Relaxed structures: F-43m AlP(100) on P63mc InN(10-10)

4 cells of AlP(100) on 3 of InN(10-10), with [010] along [0001]; the film is strained by +4.8% and −2.8% in the plane and −0.6% along its normal. The learned potential PET-MAD placed the film on the substrate, for up to three pairs of terminations. DFT then relaxed up to 6 Å on each side of the interface, with the rest of the substrate held and the rest of the film rigid, and the same atoms of each slab alone.

The interface (28 Al, 48 In, 48 N and 28 P atoms), relaxed in r2SCAN+rVV10:
152
Lattice="0 5.723 0 -10.6212 0 0 0 0 56" pbc="T T F"
N -8.852 3.538 7.384
N -5.312 3.538 7.384
N -1.771 3.538 7.384
In -8.853 5.551 7.673
In -5.313 5.551 7.673
In -1.772 5.551 7.673
In -7.081 2.881 8.315
In -3.54 2.881 8.315
In 0 2.881 8.315
N -7.083 0.724 8.399
N -3.542 0.724 8.399
N -0.002 0.724 8.399
N -7.081 3.559 10.432
N -3.541 3.559 10.432
N -0.001 3.559 10.432
In -7.082 5.714 10.5
In -3.542 5.714 10.5
In -0.001 5.714 10.5
In -8.851 2.888 11.45
In -5.311 2.888 11.45
In -1.771 2.888 11.45
N -8.852 0.715 11.46
N -5.312 0.715 11.46
N -1.772 0.715 11.46
In -8.851 0.011 13.505
In -5.311 0.011 13.505
In -1.77 0.011 13.505
N -8.851 3.566 13.505
N -5.311 3.566 13.505
N -1.77 3.566 13.505
N -7.081 0.705 14.527
N -3.54 0.705 14.527
N 0 0.705 14.527
In -7.081 2.872 14.527
In -3.54 2.872 14.527
In 0 2.872 14.527
In -7.081 0.011 16.571
In -3.54 0.011 16.571
In 0 0.011 16.571
N -7.081 3.566 16.571
N -3.54 3.566 16.571
N 0 3.566 16.571
N -8.851 0.705 17.593
N -5.311 0.705 17.593
N -1.77 0.705 17.593
In -8.851 2.872 17.593
In -5.311 2.872 17.593
In -1.77 2.872 17.593
In -8.851 0.011 19.637
In -5.311 0.011 19.637
In -1.77 0.011 19.637
N -8.851 3.566 19.637
N -5.311 3.566 19.637
N -1.77 3.566 19.637
N -7.081 0.705 20.659
N -3.54 0.705 20.659
N 0 0.705 20.659
In -7.081 2.872 20.659
In -3.54 2.872 20.659
In 0 2.872 20.659
In -7.081 0.011 22.703
In -3.54 0.011 22.703
In 0 0.011 22.703
N -7.081 3.566 22.703
N -3.54 3.566 22.703
N 0 3.566 22.703
N -8.851 0.705 23.725
N -5.311 0.705 23.725
N -1.77 0.705 23.725
In -8.851 2.872 23.725
In -5.311 2.872 23.725
In -1.77 2.872 23.725
In -8.767 5.717 25.72
In -1.835 5.694 25.72
In -5.33 0.02 25.824
N -1.775 3.536 25.77
N -8.817 3.558 25.782
N -5.33 3.561 25.8
N -10.611 0.7 26.507
N -3.538 0.668 26.83
In -10.604 2.819 26.762
In -3.542 2.837 26.797
N -7.104 0.726 26.892
In -7.087 2.908 26.9
In -10.582 5.591 28.416
N -10.59 3.485 28.807
N -3.483 3.513 28.844
In -3.441 5.685 28.901
In -7.266 0.123 28.982
N -7.107 3.66 28.981
N -1.531 0.521 29.682
N -9.193 0.801 29.847
N -5.273 0.799 29.779
In -1.736 2.739 29.852
In -5.271 2.992 29.912
In -8.862 2.951 30.112
Al -0.126 0.431 31.025
Al -5.537 0.377 31.533
P -4.295 4.323 32.22
P -9.618 4.447 32.19
P -7.1 1.826 32.323
P -1.543 1.844 32.307
Al -2.91 0.247 33.505
Al -8.305 0.205 33.579
Al -5.677 3.097 33.718
Al -0.262 3.165 33.708
P -4.271 1.631 34.946
P -9.6 1.644 34.997
P -6.985 4.558 35.018
P -1.655 4.584 34.982
Al -5.621 0.249 36.346
Al -2.972 3.102 36.325
Al -0.321 0.258 36.359
Al -8.291 3.092 36.353
P -6.956 1.675 37.704
P -1.646 1.675 37.704
P -9.612 4.537 37.704
P -4.301 4.537 37.704
Al -8.284 0.245 39.061
Al -2.974 0.245 39.061
Al -5.629 3.106 39.061
Al -0.318 3.106 39.061
P -9.612 1.675 40.419
P -4.301 1.675 40.419
P -6.956 4.537 40.419
P -1.646 4.537 40.419
Al -5.629 0.245 41.777
Al -0.318 0.245 41.777
Al -8.284 3.106 41.777
Al -2.974 3.106 41.777
P -6.956 1.675 43.134
P -1.646 1.675 43.134
P -9.612 4.537 43.134
P -4.301 4.537 43.134
Al -8.285 0.246 44.478
Al -2.975 0.246 44.478
Al -5.634 3.111 44.498
Al -0.323 3.111 44.498
P -9.601 1.674 45.839
P -4.29 1.674 45.839
P -6.975 4.545 45.845
P -1.665 4.545 45.845
Al -5.634 0.253 47.204
Al -0.324 0.253 47.204
Al -8.292 3.11 47.237
Al -2.981 3.11 47.237
Al -8.287 0.244 48.589
Al -2.977 0.244 48.589
P -6.785 1.83 48.625
P -1.474 1.83 48.625
P -9.801 4.389 48.617
P -4.49 4.389 48.617

The strained slab of F-43m AlP(100) alone (28 Al and 28 P atoms), relaxed in r2SCAN+rVV10:
56
Lattice="0 5.723 0 -10.6212 0 0 0 0 30.24" pbc="T T F"
Al -5.631 0.239 6.881
Al -0.32 0.238 6.878
P -7.142 1.828 6.9
P -1.832 1.827 6.9
P -9.424 4.377 6.9
P -4.114 4.378 6.899
Al -8.284 0.242 8.332
Al -2.974 0.241 8.332
Al -5.627 3.103 8.29
Al -0.317 3.102 8.29
P -9.624 1.672 9.691
P -4.314 1.672 9.69
P -6.943 4.535 9.689
P -1.632 4.534 9.69
Al -8.283 3.103 11.04
Al -2.973 3.103 11.04
Al -5.628 0.241 11.053
Al -0.318 0.242 11.053
P -6.957 1.672 12.404
P -1.646 1.672 12.404
P -9.612 4.533 12.404
P -4.301 4.533 12.404
Al -8.284 0.241 13.762
Al -2.974 0.241 13.762
Al -5.629 3.102 13.762
Al -0.318 3.102 13.762
P -9.612 1.672 15.119
P -4.301 1.672 15.119
P -6.957 4.533 15.119
P -1.646 4.533 15.119
Al -5.629 0.241 16.477
Al -0.318 0.241 16.477
Al -8.284 3.102 16.477
Al -2.974 3.102 16.477
P -6.957 1.672 17.834
P -1.646 1.672 17.834
P -9.612 4.533 17.834
P -4.301 4.533 17.834
Al -8.286 0.243 19.178
Al -2.975 0.243 19.178
Al -5.634 3.107 19.198
Al -0.323 3.107 19.198
P -9.601 1.67 20.54
P -4.29 1.67 20.54
P -6.976 4.541 20.546
P -1.665 4.541 20.546
Al -5.635 0.249 21.904
Al -0.324 0.249 21.904
Al -8.292 3.106 21.938
Al -2.982 3.106 21.938
Al -8.288 0.24 23.289
Al -2.977 0.24 23.289
P -6.785 1.826 23.325
P -1.474 1.826 23.325
P -9.801 4.386 23.318
P -4.49 4.386 23.318

The interface (28 Al, 48 In, 48 N and 28 P atoms), relaxed in r2SCAN+rVV10:
152
Lattice="0 5.723 0 -10.6212 0 0 0 0 56" pbc="T T F"
N -8.852 3.538 6.693
N -5.312 3.538 6.693
N -1.771 3.538 6.693
In -8.853 5.551 6.981
In -5.313 5.551 6.981
In -1.772 5.551 6.981
In -7.081 2.881 7.623
In -3.54 2.881 7.623
In 0 2.881 7.623
N -7.083 0.724 7.707
N -3.542 0.724 7.707
N -0.002 0.724 7.707
N -7.081 3.559 9.741
N -3.541 3.559 9.741
N -0.001 3.559 9.741
In -7.082 5.714 9.809
In -3.542 5.714 9.809
In -0.001 5.714 9.809
N -8.852 0.715 10.769
N -5.312 0.715 10.769
N -1.772 0.715 10.769
In -8.851 2.888 10.758
In -5.311 2.888 10.758
In -1.771 2.888 10.758
In -8.851 0.011 12.814
In -5.311 0.011 12.814
In -1.77 0.011 12.814
N -8.851 3.566 12.814
N -5.311 3.566 12.814
N -1.77 3.566 12.814
N -7.081 0.705 13.836
N -3.54 0.705 13.836
N 0 0.705 13.836
In -7.081 2.872 13.836
In -3.54 2.872 13.836
In 0 2.872 13.836
In -7.081 0.011 15.88
In -3.54 0.011 15.88
In 0 0.011 15.88
N -7.081 3.566 15.88
N -3.54 3.566 15.88
N 0 3.566 15.88
N -8.851 0.705 16.902
N -5.311 0.705 16.902
N -1.77 0.705 16.902
In -8.851 2.872 16.902
In -5.311 2.872 16.902
In -1.77 2.872 16.902
In -8.851 0.011 18.946
In -5.311 0.011 18.946
In -1.77 0.011 18.946
N -8.851 3.566 18.946
N -5.311 3.566 18.946
N -1.77 3.566 18.946
N -7.081 0.705 19.968
N -3.54 0.705 19.968
N 0 0.705 19.968
In -7.081 2.872 19.968
In -3.54 2.872 19.968
In 0 2.872 19.968
In -7.081 0.011 22.012
In -3.54 0.011 22.012
In 0 0.011 22.012
N -7.081 3.566 22.012
N -3.54 3.566 22.012
N 0 3.566 22.012
N -8.851 0.705 23.034
N -5.311 0.705 23.034
N -1.77 0.705 23.034
In -8.851 2.872 23.034
In -5.311 2.872 23.034
In -1.77 2.872 23.034
N -8.885 3.578 25.044
N -5.276 3.583 25.035
In -8.835 0.013 25.084
In -5.292 0.018 25.107
In -1.808 0.024 25.086
N -1.786 3.579 25.085
In -7.074 2.846 25.953
N -7.066 0.688 26.141
N -0.02 0.729 26.073
In -3.554 2.896 26.117
In -0.01 2.897 26.088
N -3.535 0.719 26.227
N -7.065 3.574 27.896
In -10.618 0.046 28.086
N -3.583 3.62 28.139
N -0.001 3.605 28.146
In -7.062 -0.001 28.23
In -3.557 0.062 28.311
N -8.891 0.756 29.133
In -8.767 2.953 29.053
In -5.37 2.96 29.155
In -1.793 3.021 29.251
N -5.282 0.801 29.413
N -1.706 0.763 29.377
P -6.899 4.144 30.793
P -1.11 0.345 30.957
Al -9.353 0.646 30.95
Al -5.559 0.256 31.195
Al -2.181 3.917 31.656
Al -8.264 2.793 32.055
P -1.548 1.829 32.689
P -4.071 4.763 32.699
P -9.393 4.701 32.86
P -6.514 1.551 32.964
Al -5.269 3.195 34.099
Al -0.069 3.177 34.115
Al -2.755 0.377 34.154
Al -7.953 0.215 34.26
P -9.332 1.747 35.494
P -4.019 1.777 35.548
P -1.406 4.607 35.49
P -6.614 4.529 35.558
Al -5.342 0.303 36.88
Al -0.031 0.303 36.88
Al -7.997 3.164 36.88
Al -2.687 3.164 36.88
P -6.67 1.734 38.238
P -1.359 1.734 38.238
P -9.325 4.595 38.238
P -4.014 4.595 38.238
Al -7.997 0.303 39.595
Al -2.687 0.303 39.595
Al -5.342 3.164 39.595
Al -0.031 3.164 39.595
P -9.325 1.734 40.953
P -4.014 1.734 40.953
P -6.67 4.595 40.953
P -1.359 4.595 40.953
Al -5.342 0.303 42.311
Al -0.031 0.303 42.311
Al -7.997 3.164 42.311
Al -2.687 3.164 42.311
P -6.668 1.735 43.645
P -1.358 1.735 43.645
P -9.325 4.595 43.684
P -4.015 4.595 43.684
Al -7.985 0.339 45.012
Al -2.675 0.339 45.012
Al -5.359 3.135 45.015
Al -0.048 3.135 45.015
P -6.673 4.598 46.346
P -1.363 4.598 46.346
P -9.325 1.736 46.422
P -4.014 1.736 46.422
Al -8.346 3.537 47.639
Al -3.036 3.537 47.639
Al -10.308 5.659 47.634
Al -4.997 5.659 47.634
P -9.346 4.583 49.325
P -4.035 4.583 49.325

The strained slab of F-43m AlP(100) alone (28 Al and 28 P atoms), relaxed in r2SCAN+rVV10:
56
Lattice="0 5.723 0 -10.6212 0 0 0 0 33.6" pbc="T T F"
P -6.701 4.606 7.068
P -1.39 4.609 7.068
Al -7.666 3.527 8.733
Al -2.355 3.529 8.733
Al -5.692 5.645 8.732
Al -0.381 5.647 8.733
P -6.677 1.725 9.955
P -1.367 1.727 9.955
P -9.337 4.583 10.042
P -4.026 4.583 10.044
Al -8.013 0.319 11.372
Al -2.702 0.32 11.372
Al -5.349 3.13 11.377
Al -0.037 3.131 11.377
P -9.335 1.724 12.74
P -4.024 1.724 12.74
P -6.681 4.587 12.722
P -1.371 4.587 12.722
Al -5.352 0.293 14.087
Al -0.042 0.293 14.087
Al -8.008 3.155 14.087
Al -2.697 3.155 14.087
P -6.68 1.724 15.444
P -1.369 1.724 15.444
P -9.335 4.586 15.444
P -4.024 4.586 15.444
Al -8.008 0.293 16.802
Al -2.697 0.293 16.802
Al -5.352 3.155 16.802
Al -0.042 3.155 16.802
P -9.335 1.724 18.16
P -4.024 1.724 18.16
P -6.68 4.586 18.16
P -1.369 4.586 18.16
Al -5.352 0.293 19.517
Al -0.042 0.293 19.517
Al -8.008 3.155 19.517
Al -2.697 3.155 19.517
P -6.678 1.725 20.851
P -1.368 1.725 20.851
P -9.335 4.586 20.89
P -4.025 4.586 20.89
Al -7.995 0.329 22.219
Al -2.685 0.329 22.219
Al -5.369 3.125 22.221
Al -0.058 3.125 22.221
P -9.335 1.726 23.628
P -4.024 1.726 23.628
P -6.683 4.589 23.553
P -1.373 4.589 23.553
Al -8.356 3.527 24.846
Al -3.046 3.527 24.846
Al -10.318 5.65 24.84
Al -5.007 5.65 24.84
P -9.356 4.574 26.532
P -4.046 4.574 26.532
